Relaxed crystal structures

Ca2HgAs2 (Cmc21), relaxed in r2SCAN+rVV10:
{"group": "Cmc2_1", "cell": {"a": 4.297, "b": 16.412, "c": 7.06}, "sites": [["Ca", "4a", 0, 0.0303, 0], ["Ca", "4a", 0, 0.1993, 0.3468], ["Hg", "4a", 0, 0.4007, 0.1673], ["As", "4a", 0, 0.1813, 0.7824], ["As", "4a", 0, 0.4335, 0.7853]]}

CaRu2As2 (I4/mmm), relaxed in r2SCAN+rVV10:
{"group": "I4/mmm", "cell": {"a": 4.168, "c": 10.285}, "sites": [["Ca", "2a", 0, 0, 0], ["Ru", "4d", 0, 0.5, 0.25], ["As", "4e", 0, 0, 0.3673]]}

CaCuAs (P63/mmc), relaxed in r2SCAN+rVV10:
{"group": "P6_3/mmc", "cell": {"a": 4.145, "c": 7.884}, "sites": [["Ca", "2a", 0, 0, 0], ["Cu", "2c", "1/3", "2/3", 0.25], ["As", "2d", "1/3", "2/3", 0.75]]}

CaAl2As2 (R-3m), relaxed in r2SCAN+rVV10:
{"group": "R-3m", "cell": {"a": 3.965, "c": 25.409}, "sites": [["Ca", "3a", 0, 0, 0], ["Al", "6c", 0, 0, 0.4496], ["As", "6c", 0, 0, 0.2579]]}

CaAuAs (P63/mmc), relaxed in r2SCAN+rVV10:
{"group": "P6_3/mmc", "cell": {"a": 4.397, "c": 7.876}, "sites": [["Ca", "2a", 0, 0, 0], ["Au", "2c", "1/3", "2/3", 0.25], ["As", "2d", "1/3", "2/3", 0.75]]}
